Relaxed surfaces of La2SnBi (Cmcm)

Miller indices refer to the conventional cell with roughly a = 4.7 Å, b = 25.4 Å, c = 4.5 Å. A slab's termination, or an adsorbate's site, needn't be the most stable one. Unless it was free, the lattice is the bulk crystal's, which may come from another functional.

A (010) slab (2 Bi, 4 La and 2 Sn atoms), relaxed in RPBE:
8
Lattice="4.6016 0 0 0 4.8439 0 0 0 25.3197" pbc="T T F"
Bi 1.15 0 7.73
La 3.451 2.422 8.147
La 1.15 0 11.051
Sn 3.451 2.422 11.567
Sn 1.15 2.422 13.753
La 3.451 0 14.268
La 1.15 2.422 17.173
Bi 3.451 0 17.59

A (010) slab with N added as an adsorbate (4 Bi, 8 La, 1 N and 4 Sn atoms), relaxed in RPBE with the first 10 atoms held:
17
Lattice="4.6016 4.8439 0 -4.6016 4.8439 0 0 0 25.3197" pbc="T T F"
Bi -3.451 4.844 6.48
Bi 1.15 4.844 6.48
La -1.15 2.422 6.897
La -1.15 7.266 6.897
La -3.451 4.844 9.801
La 1.15 4.844 9.801
Sn -1.15 2.422 10.317
Sn -1.15 7.266 10.317
Sn 1.15 2.422 12.503
Sn 1.15 7.266 12.503
La 3.457 4.598 13.283
La -1.145 5.09 13.283
N -0.542 7.266 14.048
La 0.277 2.422 16.221
La 0.143 7.266 16.218
Bi -2.117 4.776 16.536
Bi 2.485 4.912 16.536

A (010) slab (4 Bi, 8 La and 4 Sn atoms), relaxed in RPBE with the first 10 atoms held:
16
Lattice="4.6016 4.8439 0 -4.6016 4.8439 0 0 0 25.3197" pbc="T T F"
Bi -3.451 4.844 6.48
Bi 1.15 4.844 6.48
La -1.15 2.422 6.897
La -1.15 7.266 6.897
La -3.451 4.844 9.801
La 1.15 4.844 9.801
Sn -1.15 2.422 10.317
Sn -1.15 7.266 10.317
Sn 1.15 2.422 12.503
Sn 1.15 7.266 12.503
La -1.151 4.844 13.015
La 3.451 4.844 13.015
La 1.144 2.422 15.918
La 1.143 7.266 15.916
Bi -1.16 4.844 16.34
Bi 3.442 4.844 16.34
